Relaxed crystal structures

CaGdZn4 (Imm2), relaxed in r2SCAN:
{"group": "Imm2", "cell": {"a": 4.476, "b": 7.261, "c": 7.513}, "sites": [["Ca", "2a", 0, 0, 0], ["Gd", "2b", 0, 0.5, 0.0773], ["Zn", "4d", 0, 0.1933, 0.3733], ["Zn", "4d", 0, 0.295, 0.7042]]}

Gd2Zn (I4/mmm), relaxed in r2SCAN:
{"group": "I4/mmm", "cell": {"a": 3.656, "c": 11.962}, "sites": [["Gd", "4e", 0, 0, 0.3541], ["Zn", "2a", 0, 0, 0]]}

Gd6Zn23 (Fm-3m), relaxed in r2SCAN:
{"group": "Fm-3m", "cell": {"a": 12.63}, "sites": [["Gd", "24e", 0.2909, 0, 0], ["Zn", "4a", 0, 0, 0], ["Zn", "24d", 0, 0.25, 0.25], ["Zn", "32f", 0.124, 0.124, 0.124], ["Zn", "32f", 0.3269, 0.3269, 0.3269]]}

Gd3Zn11 (Immm), relaxed in r2SCAN:
{"group": "Immm", "cell": {"a": 4.348, "b": 8.858, "c": 12.874}, "sites": [["Gd", "2a", 0, 0, 0], ["Gd", "4i", 0, 0, 0.2944], ["Zn", "2d", 0.5, 0, 0.5], ["Zn", "4h", 0, 0.1851, 0.5], ["Zn", "8l", 0, 0.2828, 0.1378], ["Zn", "8l", 0, 0.3592, 0.3419]]}

GdZn3 (Pnma), relaxed in r2SCAN:
{"group": "Pnma", "cell": {"a": 6.589, "b": 4.399, "c": 10.118}, "sites": [["Gd", "4c", 0.2382, 0.25, 0.1584], ["Zn", "4c", 0.0704, 0.25, 0.8649], ["Zn", "4c", 0.2599, 0.25, 0.4549], ["Zn", "4c", 0.4499, 0.25, 0.8807]]}
